Relaxed structures: amorphous SiO2/HfO2 with an oxide layer of 75% Nd and 25% Ge

Each slab has the added oxide between SiO2 below and HfO2 above. Learned potentials melted, quenched and relaxed it. DFT then relaxed only its middle, for up to 12 steps.

A slab (Ge2Hf24Nd6O109Si24), relaxed in r2SCAN:
165
Lattice="10.5 0 0 0 10.5 0 0 0 29" pbc="T T F"
O 1.71 0.561 5.004
O 2.025 3.406 5.132
O 8.828 3.955 5.443
O 2.77 6.049 5.394
O 9.518 6.581 5.384
O 4.935 7.755 5.507
O 2.35 8.626 5.512
O 10.242 9.147 5.478
Si 1.447 2 5.725
O 10.325 1.927 5.848
Si 1.227 9.735 5.847
O 7.623 1.511 5.953
Si 3.375 7.465 5.962
Si 2.111 4.739 6.108
O 7.717 8.217 6.059
Si 8.882 2.516 6.22
Si 9.522 5.212 6.227
Si 9.323 7.994 6.166
Si 6.15 8.318 6.479
O 0.576 4.932 6.606
O 5.924 9.937 6.571
Si 6.875 0.625 7.119
O 2.175 1.933 7.182
O 3.033 4.495 7.403
O 1.116 10.161 7.437
O 8.635 5.38 7.594
O 3.365 7.484 7.588
O 9.944 7.774 7.672
O 8.842 2.826 7.818
O 5.944 7.46 7.859
O 8.086 10.448 7.964
O 5.98 1.523 8.111
Si 1.67 0.915 8.335
Si 8.258 4.146 8.569
Si 4.543 7.228 8.677
O 0.11 1.293 8.794
O 6.67 3.954 8.793
Si 3.426 4.544 8.942
Si 9.256 0.437 9.082
O 4.197 3.171 9.201
Si 9.885 7.971 9.227
Si 5.721 2.657 9.262
O 4.447 5.756 9.274
O 9.806 9.474 9.642
O 2.481 0.881 9.7
O 4.544 8.418 9.742
O 2.107 4.784 9.824
O 9.003 4.199 9.993
O 9.923 6.946 10.349
O 8.668 1.064 10.432
O 5.821 2.063 10.769
O 6.902 7.691 10.983
Si 5.485 8.412 11.096
Si 2.123 1.34 11.264
Si 1.91 4.499 11.418
O 2.234 2.918 11.523
O 5.776 9.932 11.54
Si 9.358 4.231 11.584
O 0.621 0.846 11.67
O 0.379 4.778 11.808
Si 9.483 1.171 11.868
Ge 5.123 0.96 12.008
O 3.333 0.653 12.081
O 4.492 7.634 12.093
O 9.308 2.746 12.259
O 2.923 5.425 12.255
Nd 8.689 7.48 12.312
O 8.36 5.187 12.393
O 8.845 0.202 12.945
Si 3.851 6.522 13.058
O 5.588 1.415 13.569
O 10.408 8.237 13.767
O 5.014 5.759 13.913
O 3.011 7.398 14.127
Nd 7.126 4.758 14.478
O 8.49 6.783 14.7
Nd 1.751 9.315 14.724
O 1.336 3.297 14.773
O 0.575 6.093 15.044
Nd 8.268 0.785 15.145
Si 9.975 7.318 15.062
O 7.134 2.653 15.341
O 2.785 0.915 15.434
O 0.072 0.768 15.601
Si 1.037 4.666 15.658
Nd 5.032 1.561 15.837
Ge 1.384 1.889 15.883
Nd 4.19 6.615 16.083
O 6.423 10.251 16.187
O 2.54 4.894 16.332
O 10.23 8.366 16.305
O 10.186 4.174 16.43
O 6.117 5.177 16.422
O 2.662 8.513 16.548
O 1.617 2.452 17.576
O 4.663 3.021 17.847
O 8.361 0.388 17.892
O 4.874 8.223 17.927
O 4.586 0.352 18.011
O 8.052 8.347 18.026
O 8.024 3.086 18.075
O 8.149 5.612 18.147
Hf 9.812 9.444 18.077
Hf 6.458 9.565 18.143
O 1.198 10.314 18.132
Hf 6.378 4.342 18.236
O 4.421 5.562 18.22
Hf 3.089 9.448 18.218
Hf 9.68 4.29 18.343
O 1.086 5.231 18.341
Hf 2.893 4.179 18.353
O 10.121 7.948 19.395
Hf 1.187 1.379 19.523
Hf 8.16 1.636 19.535
O 10.063 2.674 19.546
O 2.784 7.909 19.484
Hf 4.658 1.677 19.592
Hf 8.134 6.974 19.591
Hf 1.157 6.648 19.704
Hf 4.719 6.937 19.653
O 2.846 2.704 19.773
O 6.335 2.763 19.816
O 6.468 0.241 19.883
O 6.405 8.048 19.889
O 2.938 0.173 20.044
O 9.876 0.172 20
O 6.357 5.515 19.986
O 2.879 5.412 20.125
O 9.823 5.503 20.115
O 1.133 1.354 21.705
O 4.639 1.35 21.711
O 8.14 1.357 21.716
O 1.138 6.6 21.701
O 4.648 6.598 21.706
O 8.155 6.605 21.71
O 1.143 4.072 21.903
O 4.645 4.071 21.907
O 8.144 4.078 21.913
O 1.141 9.326 21.895
O 4.647 9.323 21.898
O 8.145 9.327 21.906
Hf 2.894 5.184 22.188
Hf 6.395 5.189 22.195
Hf 9.897 5.193 22.192
Hf 2.892 10.438 22.184
Hf 6.395 10.441 22.197
Hf 9.892 10.445 22.19
Hf 1.14 2.601 23.295
Hf 4.64 2.6 23.299
Hf 8.142 2.607 23.303
Hf 1.145 7.854 23.285
Hf 4.646 7.852 23.289
Hf 8.15 7.855 23.295
O 2.885 1.304 23.66
O 6.387 1.307 23.673
O 9.893 1.312 23.668
O 2.892 3.748 23.722
O 6.389 3.75 23.727
O 9.894 3.755 23.724
O 2.894 6.557 23.654
O 6.4 6.558 23.665
O 9.904 6.561 23.667
O 2.896 8.998 23.71
O 6.395 8.998 23.719
O 9.898 9.005 23.717

A slab (Ge2Hf24Nd6O109Si24), relaxed in r2SCAN:
165
Lattice="10.5 0 0 0 10.5 0 0 0 29" pbc="T T F"
O 8.546 9.016 5.246
O 9.991 1.163 5.443
O 8.214 6.169 5.476
O 1.482 3.083 5.872
O 9.409 3.753 5.889
Si 7.879 7.685 6.01
Si 9.007 10.452 5.998
O 6.736 4.058 6.072
O 7.59 0.715 6.215
Si 10.462 2.546 6.232
O 2.165 5.665 6.155
O 6.249 7.796 6.165
Si 8.198 4.75 6.319
O 4.088 3.887 6.492
O 3.49 7.952 6.459
Si 2.477 4.132 6.64
O 5.176 10.099 6.681
Si 4.969 8.501 6.903
Si 5.566 3.624 7.121
Si 2.273 7.023 7.053
O 0.841 7.789 7.103
Si 6.334 0.602 7.233
O 9.816 9.944 7.323
O 5.664 2.043 7.433
O 8.616 7.689 7.448
O 10.492 2.224 7.815
Si 10.016 8.405 7.824
O 8.33 4.993 7.936
O 2.137 4.033 8.225
O 5.89 4.426 8.52
O 4.992 8.235 8.492
O 6.987 0.029 8.598
O 2.608 6.528 8.578
Si 7.31 4.896 9.2
O 0.073 8.618 9.313
Si 10.37 1.773 9.364
Si 2.619 5.074 9.399
O 2.618 9.099 9.533
O 1.1 0.729 9.616
O 9.093 0.855 9.797
Si 4.172 8.722 9.806
O 7.076 6.357 9.882
Si 7.868 10.311 9.928
Si 1.156 9.635 9.968
O 3.957 4.467 10.105
O 8.205 8.726 10.097
O 7.88 3.819 10.238
O 10.346 3.163 10.253
O 4.769 10.102 10.414
O 1.648 5.162 10.733
O 9.361 5.93 10.767
Si 8.158 7.193 10.788
O 4.356 7.478 10.838
Si 9.297 4.253 10.917
O 4.998 2.151 11.125
O 7.063 0.328 11.288
Si 4.585 3.71 11.438
Si 5.429 0.631 11.457
O 0.742 9.474 11.521
O 5.731 4.531 12.156
Si 2.167 4.903 12.264
O 7.798 7.567 12.298
O 3.235 3.679 12.423
Si 3.897 7.471 12.386
O 9.164 3.911 12.499
O 3.034 8.824 12.517
O 2.864 6.264 12.782
Si 1.579 9.412 12.887
O 5.206 0.217 13.003
O 1.056 4.511 13.368
O 5.047 7.377 13.481
O 1.755 0.354 13.572
Nd 6.866 5.86 13.6
Si 9.981 4.422 13.826
Nd 7.768 10.026 13.874
O 0.82 8.498 14.016
O 9.366 5.886 14.108
Ge 4.56 10.488 14.676
O 9.803 0.208 14.98
O 9.868 3.399 15.036
O 7.502 1.635 15.069
O 3.271 9.415 15.196
O 5.99 9.652 15.216
O 4.272 1.587 15.286
Hf 9.997 7.473 15.312
O 8.227 8.257 15.287
Hf 1.364 10.296 15.487
Nd 2.755 3.358 15.603
O 5.794 5.593 15.571
Nd 3.849 7.105 15.635
Hf 9.174 1.754 16.016
O 2.355 5.488 16.056
O 1.157 1.672 16.183
O 0.548 8.828 16.619
O 10.306 6.158 16.654
Nd 5.955 1.849 17.02
O 4.571 3.764 17.237
Nd 6.753 8.801 17.341
O 8.046 0.37 17.412
Hf 6.163 5.324 17.544
O 5.069 7.144 17.531
O 7.462 3.678 17.606
O 5.097 10.369 17.608
O 7.716 6.692 17.72
O 2.371 10.399 17.705
O 2.521 7.447 17.775
O 1.996 3.542 17.889
Hf 1.265 5.678 17.906
Hf 1.229 1.597 18.246
O 9.808 2.18 18.193
Ge 1.324 8.849 18.339
O 0.284 7.504 18.926
O 0.226 10.311 18.904
O 10.091 5.01 19.022
O 4.817 1.922 19.199
Hf 3.735 3.636 19.197
Hf 4.012 10.491 19.249
Hf 8.819 0.197 19.257
Hf 8.642 3.621 19.252
O 4.985 5.292 19.282
Hf 8.942 6.819 19.283
Hf 3.961 7.156 19.324
O 8.085 8.832 19.508
O 5.058 8.792 19.639
O 2.461 5.444 19.693
O 2.382 1.818 19.815
O 7.772 1.83 19.84
O 2.474 8.904 19.785
O 7.646 5.286 19.853
O 3.651 0.08 21.431
O 8.903 0.082 21.44
O 3.65 3.584 21.433
O 8.9 3.585 21.44
O 3.652 7.082 21.431
O 8.903 7.081 21.439
O 1.124 0.087 21.631
O 6.376 0.089 21.631
O 1.122 3.586 21.628
O 6.375 3.588 21.631
O 1.125 7.086 21.63
O 6.376 7.088 21.633
Hf 2.238 1.838 21.916
Hf 7.49 1.838 21.923
Hf 2.239 5.336 21.916
Hf 7.49 5.337 21.925
Hf 2.24 8.836 21.916
Hf 7.491 8.838 21.924
Hf 4.903 0.086 23.016
Hf 10.155 0.086 23.023
Hf 4.903 3.586 23.017
Hf 10.155 3.586 23.022
Hf 4.903 7.086 23.018
Hf 10.155 7.086 23.022
O 0.801 1.837 23.444
O 3.608 1.835 23.387
O 6.049 1.837 23.444
O 8.86 1.838 23.396
O 0.803 5.335 23.443
O 3.61 5.338 23.388
O 6.05 5.336 23.445
O 8.861 5.338 23.398
O 0.802 8.838 23.443
O 3.61 8.834 23.389
O 6.05 8.839 23.444
O 8.862 8.834 23.397

A slab (Ge2Hf24Nd6O109Si24), relaxed in r2SCAN:
165
Lattice="10.5 0 0 0 10.5 0 0 0 30" pbc="T T F"
O 1.194 2.421 5.458
O 9.444 0.815 5.817
O 1.853 4.984 5.84
O 3.773 2.955 5.883
O 1.628 7.661 5.935
O 5.391 8.342 6.092
O 7.312 9.922 6.116
O 5.031 0.62 6.232
Si 2.246 3.444 6.175
O 3.962 6.274 6.162
O 1.341 10.381 6.236
Si 0.433 1.247 6.279
O 9.752 8.802 6.406
Si 2.404 6.354 6.53
O 6.418 5.698 6.663
Si 0.856 8.887 6.674
Si 5.823 9.786 6.705
Si 8.786 10.09 6.669
Si 4.861 2.137 6.79
O 6.269 3.005 6.802
Si 5.295 6.881 6.805
Si 6.443 4.4 7.655
O 0.125 1.775 7.783
O 2.088 3.343 7.774
O 2.34 6.485 8.159
O 4.353 1.982 8.341
O 1.108 8.76 8.271
O 5.719 9.681 8.334
O 8.699 10.322 8.284
O 5.27 7.155 8.407
O 5.158 4.375 8.65
O 7.704 4.504 8.686
Si 0.986 2.712 8.763
Si 1.553 7.498 9.173
Si 5.941 8.342 9.263
Si 4.41 3.166 9.449
O 0.121 3.906 9.41
O 0.258 6.633 9.583
O 7.576 8.392 9.607
Si 8.407 9.833 9.796
O 1.181 1.623 9.999
O 3.001 3.664 10.099
Si 7.786 4.726 10.296
Si 0.127 5.228 10.341
O 2.379 7.931 10.436
O 9.901 9.982 10.483
O 5.136 8.366 10.633
O 7.368 0.177 10.752
O 5.18 2.633 10.78
O 6.563 5.699 10.75
O 9.134 5.337 10.93
Si 0.56 0.527 11.039
O 7.66 3.284 11.026
Si 2.817 4.428 11.546
O 1.28 5.066 11.496
O 3.985 5.578 11.53
O 1.869 10.195 11.577
Si 6.346 2.936 11.878
Si 2.05 8.589 11.895
Si 5.531 5.645 12.005
Si 4.963 8.395 12.226
O 10.443 1.249 12.343
Si 6.965 0.098 12.354
O 0.799 7.96 12.609
O 3.44 8.302 12.675
O 5.507 9.855 12.671
O 6.522 1.63 12.787
O 5.914 4.248 12.774
O 5.701 7.046 12.842
O 2.877 3.587 12.874
O 8.05 9.838 13.175
Nd 3.544 1.333 13.78
Nd 9.58 8.362 13.944
Si 0.045 1.426 13.977
Nd 0.739 4.434 14.301
O 1.459 2.094 14.399
O 9.506 2.606 14.39
O 9.595 6.101 14.61
O 2.719 9.964 14.58
O 10.371 0.045 14.822
O 4.827 1.903 15.459
O 1.921 5.479 15.881
O 0.107 8.169 15.997
Hf 1.525 9.707 16.033
Nd 3.812 6.405 16.522
Nd 8.896 2.441 16.612
Hf 9.803 6.414 16.58
Ge 5.183 2.897 16.773
O 6.718 3.844 16.762
O 10.177 4.381 16.775
O 1.949 0.774 17.123
O 7.241 1.035 17.063
O 3.919 4.073 17.094
O 2.643 8.328 17.107
O 8.023 7.053 17.157
Nd 1.708 4.137 18.131
O 0.107 2.013 18.451
O 5.419 2.399 18.539
O 5.602 6.136 18.499
O 0.334 6.5 18.48
O 2.913 6.176 18.577
O 8.222 9.472 18.641
O 0.475 9.605 18.603
O 5.736 9.334 18.652
Ge 1.532 0.708 18.849
Hf 6.768 4.349 18.755
Hf 6.949 0.567 18.864
Hf 7.186 7.7 18.868
Hf 1.875 7.981 18.963
O 8.097 2.862 19.052
O 2.584 2.093 19.354
O 8.135 5.596 19.352
O 2.788 9.959 19.459
Hf 4.307 6.021 20.141
Hf 9.604 9.535 20.141
Hf 9.677 2.365 20.187
Hf 4.246 2.637 20.237
Hf 9.831 6.152 20.209
Hf 4.517 9.372 20.238
O 3.225 4.341 20.317
O 8.426 0.722 20.401
O 3.275 7.735 20.445
O 8.558 7.782 20.395
O 0.137 4.237 20.483
O 0.538 0.741 20.628
O 5.45 0.757 20.595
O 5.769 4.226 20.561
O 5.808 7.681 20.664
O 0.564 7.825 20.68
O 4.58 2.502 22.315
O 9.83 2.503 22.313
O 4.578 6.005 22.313
O 9.828 6.005 22.312
O 4.578 9.502 22.312
O 9.829 9.505 22.311
O 1.858 2.496 22.509
O 7.107 2.497 22.51
O 1.857 5.995 22.509
O 7.107 5.995 22.511
O 1.857 9.496 22.509
O 7.107 9.496 22.508
Hf 0.744 0.746 22.798
Hf 5.994 0.745 22.797
Hf 0.744 4.246 22.797
Hf 5.995 4.247 22.798
Hf 0.745 7.746 22.795
Hf 5.994 7.746 22.797
Hf 3.33 2.495 23.899
Hf 8.581 2.496 23.899
Hf 3.329 5.995 23.898
Hf 8.581 5.996 23.897
Hf 3.33 9.494 23.897
Hf 8.58 9.496 23.898
O 2.185 0.745 24.323
O 4.626 0.748 24.269
O 7.435 0.746 24.322
O 9.876 0.751 24.271
O 2.184 4.245 24.323
O 4.625 4.25 24.27
O 7.435 4.246 24.326
O 9.876 4.251 24.267
O 2.185 7.744 24.321
O 7.436 7.746 24.323
O 4.625 7.75 24.27
O 9.876 7.751 24.268

A slab (Ge2Hf24Nd6O109Si24), relaxed in r2SCAN:
165
Lattice="10.5 0 0 0 10.5 0 0 0 29" pbc="T T F"
O 4.05 3.231 5.026
O 6.595 4.036 5.098
O 1.349 4.02 5.278
O 7.47 6.649 5.289
O 6.12 1.372 5.435
O 5.039 7.69 5.444
O 3.249 5.728 5.508
Si 5.555 2.891 5.61
O 6.96 9.418 5.645
O 9.084 4.483 5.697
Si 2.902 4.169 5.758
Si 7.578 5.099 5.863
Si 6.583 7.89 5.925
O 8.576 0.774 6.117
Si 0.034 3.964 6.263
Si 3.808 7.034 6.273
Si 7.029 0.372 6.371
O 2.605 8.134 6.382
O 0.534 10.145 6.614
O 0.008 2.388 6.65
Si 9.966 0.881 6.927
O 5.448 2.96 7.217
O 2.979 3.756 7.35
Si 1.488 8.949 7.268
O 6.995 5.216 7.398
O 0.316 5.029 7.454
O 6.71 7.757 7.549
O 4.504 6.445 7.647
O 0.514 7.755 7.824
O 6.599 0.377 7.996
Si 6.077 6.374 8.116
Si 4.164 3.02 8.174
O 2.411 9.719 8.354
O 9.461 0.794 8.457
Si 0.559 6.25 8.465
O 3.743 1.508 8.582
Si 2.605 0.576 9.207
O 1.988 6.245 9.33
O 1.283 1.502 9.353
O 4.358 3.903 9.534
Si 6.63 10.221 9.497
O 9.937 6.174 9.614
O 6.021 5.941 9.666
Si 10.376 0.797 9.757
O 5.205 9.541 9.842
O 7.719 9.041 9.85
O 0.168 9.757 10.074
Si 5.462 4.645 10.502
O 6.852 0.87 10.621
O 2.976 0.018 10.66
O 6.541 3.443 10.697
Si 2.306 6.912 10.786
O 9.071 4.1 10.851
O 3.614 7.859 10.895
O 9.584 1.43 10.96
Si 9.345 5.674 11.028
Si 4.097 9.409 11.012
O 8.037 6.622 11.196
O 1.05 7.806 11.259
Si 7.894 8.238 11.261
Si 6.64 2.129 11.601
Si 0.284 9.184 11.584
Ge 9.437 2.827 11.982
O 5.023 5.076 11.991
O 2.331 5.784 11.984
O 9.23 8.845 12.04
O 6.774 8.513 12.352
O 10.09 5.785 12.453
O 4.455 9.873 12.526
O 5.365 1.875 12.57
O 0.843 10.255 12.58
O 7.877 2.28 12.678
O 0.357 2.939 12.901
O 2.962 1.703 13.138
Si 4.308 0.804 13.312
Ge 1.079 6.193 13.261
Nd 3.52 3.972 13.421
Hf 0.979 1.242 13.933
Nd 6.138 6.763 13.933
Nd 7.9 10.014 13.925
O 1.085 7.719 13.951
O 1.641 4.994 14.403
O 9.661 0.846 14.664
O 4.686 0.636 14.855
O 4.533 5.456 15.001
O 6.299 8.725 15.004
O 2.109 10.422 15.036
O 8.922 8.774 15.476
O 1.538 2.427 15.58
O 4.182 3.065 15.731
O 7.463 6.318 15.696
O 9.543 3.995 15.755
Nd 0.711 8.767 15.911
Hf 3.183 1.126 16.174
Hf 0.926 4.451 16.288
Si 4.386 4.555 16.37
Hf 7.326 8.372 16.663
Nd 9.477 1.786 16.799
O 10.424 6.101 17.041
Hf 8.488 5.18 17.054
O 2.911 4.808 17.163
O 2.243 7.754 17.236
O 0.704 0.211 17.361
O 5.476 4.875 17.514
O 7.767 10.29 17.46
O 7.695 3.332 17.57
O 3.453 10.468 17.743
O 5.508 8.193 17.769
O 0.543 3.272 17.872
O 7.942 6.996 18.17
Hf 3.472 8.552 18.392
O 4.389 3.144 19.085
Hf 6.333 3.394 19.055
Hf 3.389 4.818 19.152
O 9.313 4.886 19.173
Hf 0.834 0.092 19.293
O 9.574 1.447 19.263
O 4.187 6.641 19.275
Hf 6.214 7.059 19.328
Nd 10.288 6.949 19.386
O 9.747 9.263 19.379
Hf 8.061 10.467 19.425
Hf 10.434 3.328 19.736
O 1.925 8.867 19.808
O 6.968 1.681 19.911
O 1.521 5.062 19.892
O 1.498 1.862 20.017
O 6.649 5.165 19.95
O 6.932 8.819 19.993
O 3.221 0.013 21.604
O 8.47 0.014 21.597
O 3.219 3.509 21.605
O 8.468 3.511 21.599
O 3.216 7.008 21.598
O 8.466 7.009 21.593
O 0.691 0.013 21.798
O 5.938 0.009 21.795
O 0.689 3.51 21.799
O 5.938 3.508 21.797
O 0.685 7.01 21.788
O 5.936 7.009 21.787
Hf 1.805 1.762 22.089
Hf 7.054 1.759 22.082
Hf 1.802 5.262 22.082
Hf 7.052 5.26 22.076
Hf 1.802 8.759 22.08
Hf 7.052 8.759 22.074
Hf 4.467 0.007 23.189
Hf 9.716 0.009 23.185
Hf 4.466 3.508 23.19
Hf 9.713 3.51 23.188
Hf 4.465 7.007 23.182
Hf 9.713 7.01 23.18
O 8.417 8.761 23.55
O 0.359 1.76 23.612
O 3.168 1.762 23.568
O 5.611 1.756 23.608
O 8.417 1.762 23.559
O 0.358 5.263 23.606
O 3.167 5.263 23.56
O 5.61 5.261 23.604
O 8.415 5.265 23.555
O 0.36 8.757 23.604
O 3.168 8.758 23.555
O 5.612 8.755 23.604

A slab (Ge2Hf24Nd6O109Si24), relaxed in r2SCAN:
165
Lattice="10.5 0 0 0 10.5 0 0 0 29" pbc="T T F"
O 5.556 5.339 5.2
O 2.915 6.08 5.227
O 3.831 10.454 5.239
O 4.749 7.971 5.321
O 6.627 9.704 5.343
O 1.243 9.675 5.474
Si 4.431 6.442 5.705
O 9.223 9.119 5.742
O 7.293 3.114 5.752
Si 5.069 9.499 5.779
O 1.045 4.351 5.861
O 0.517 7.113 5.859
Si 2.395 0.167 6.038
O 1.891 1.73 6.093
Si 1.555 5.878 6.116
O 9.864 2.401 6.164
Si 6.113 4.17 6.199
Si 0.204 8.68 6.251
Si 7.862 9.688 6.42
Si 0.844 2.901 6.597
Si 8.362 2.306 6.73
O 4.822 3.277 6.671
O 8.015 0.734 6.909
O 4.457 6.346 7.32
O 5.171 9.845 7.378
O 6.718 4.893 7.537
O 2.683 10.059 7.524
O 7.599 8.615 7.635
O 1.917 5.953 7.698
O 0.293 8.938 7.858
O 8.348 3.036 8.2
O 0.941 3.118 8.21
Si 4.509 2.993 8.25
O 3.85 1.557 8.449
Si 3.371 5.82 8.382
Si 4.021 10.445 8.36
Si 7.117 3.914 8.781
O 3.652 4.265 8.8
O 5.904 2.882 9.04
Si 7.561 8.534 9.222
Si 0.016 8.8 9.436
Si 0.507 3.84 9.634
O 9.72 4.885 9.744
O 3.306 6.69 9.738
O 6.605 7.287 9.668
O 9.05 8.192 9.726
O 7.065 9.905 9.924
O 4.338 9.968 9.905
O 0.06 10.344 9.89
O 7.324 4.519 10.239
O 0.974 7.704 10.161
O 1.565 4.869 10.383
O 0.345 2.54 10.556
Si 1.939 6.485 10.62
Si 0.297 0.968 11.036
Si 8.651 5.05 10.995
Ge 5.721 10 11.054
Si 6.442 6.951 11.245
O 1.826 0.645 11.49
O 5.389 5.852 11.73
O 7.983 6.441 11.712
O 5.774 8.35 11.861
O 9.683 0.901 12.157
O 2.179 6.502 12.194
O 6.213 0.62 12.303
O 4.127 3.49 12.311
O 9.195 4.244 12.26
Si 5.116 4.64 12.855
O 3.838 10.294 12.941
Si 2.261 0.258 12.995
Nd 8.124 2.026 13.236
Nd 2.207 4.182 13.172
O 6.555 4.177 13.443
Nd 3.639 7.783 13.452
O 1.59 9.364 13.496
O 1.837 1.62 13.842
O 4.061 5.456 13.858
Hf 5.343 0.292 14.328
Nd 8.594 5.333 14.254
O 5.915 8.908 14.613
O 0.576 6.064 14.74
O 9.549 3.19 14.775
O 8.463 7.673 14.879
O 9.668 0.318 15.043
O 6.962 1.125 15.076
O 6.153 6.458 15.118
Nd 0.405 8.773 15.316
Hf 0.457 1.788 15.389
Si 6.934 7.905 15.378
O 2.827 7.798 15.556
O 4.009 0.455 15.677
O 1.656 3.655 15.723
O 4.715 3.895 15.914
Si 5.804 5.073 15.989
O 7.335 4.558 16.172
Ge 0.914 5.199 16.21
O 1.441 0.259 16.376
Nd 8.194 0.404 16.935
O 7.09 8.32 16.952
O 9.856 5.479 17.074
O 9.921 2.122 17.297
O 2.269 5.603 17.312
O 5.057 5.843 17.349
Hf 3.329 7.378 17.368
Hf 3.121 0.146 17.458
O 9.666 8.896 17.45
O 4.461 9.069 17.522
Hf 3.494 3.827 17.587
Hf 8.631 3.774 17.713
O 4.156 1.912 17.775
O 7.157 2.496 18.005
Hf 8.584 7.182 18.079
O 1.877 8.465 18.055
O 1.883 3.158 18.483
O 7.679 5.346 18.595
O 6.778 0.13 18.779
O 1.659 0.391 19.029
Hf 5.641 1.821 19.115
Hf 5.664 9.062 19.131
Hf 0.353 9.254 19.131
Hf 0.431 2.036 19.154
O 4.736 3.931 19.335
Hf 5.866 5.795 19.259
O 7.006 7.543 19.368
O 9.509 3.546 19.525
O 4.385 7.246 19.504
O 4.392 0.196 19.633
O 9.624 0.332 19.555
O 9.733 7.491 19.598
O 0.327 2.054 21.244
O 5.577 2.055 21.242
O 0.328 5.555 21.246
O 5.578 5.556 21.243
O 0.331 9.049 21.248
O 5.579 9.052 21.244
O 3.051 2.063 21.437
O 8.3 2.054 21.436
O 3.049 5.565 21.439
O 8.301 5.558 21.44
O 3.051 9.06 21.439
O 8.302 9.054 21.439
Hf 4.166 0.31 21.725
Hf 9.416 0.305 21.726
Hf 4.165 3.813 21.725
Hf 9.416 3.806 21.726
Hf 4.168 7.312 21.728
Hf 9.42 7.306 21.731
Hf 1.58 2.061 22.828
Hf 6.828 2.054 22.826
Hf 1.58 5.561 22.831
Hf 6.831 5.555 22.828
Hf 1.583 9.059 22.832
Hf 6.831 9.054 22.828
O 0.285 0.311 23.201
O 5.533 0.309 23.2
O 0.284 3.811 23.201
O 5.534 3.809 23.2
O 7.976 3.803 23.249
O 0.289 7.306 23.207
O 5.539 7.306 23.202
O 2.726 0.312 23.25
O 7.976 0.304 23.25
O 2.727 3.812 23.252
O 2.732 7.313 23.258
O 7.98 7.306 23.256
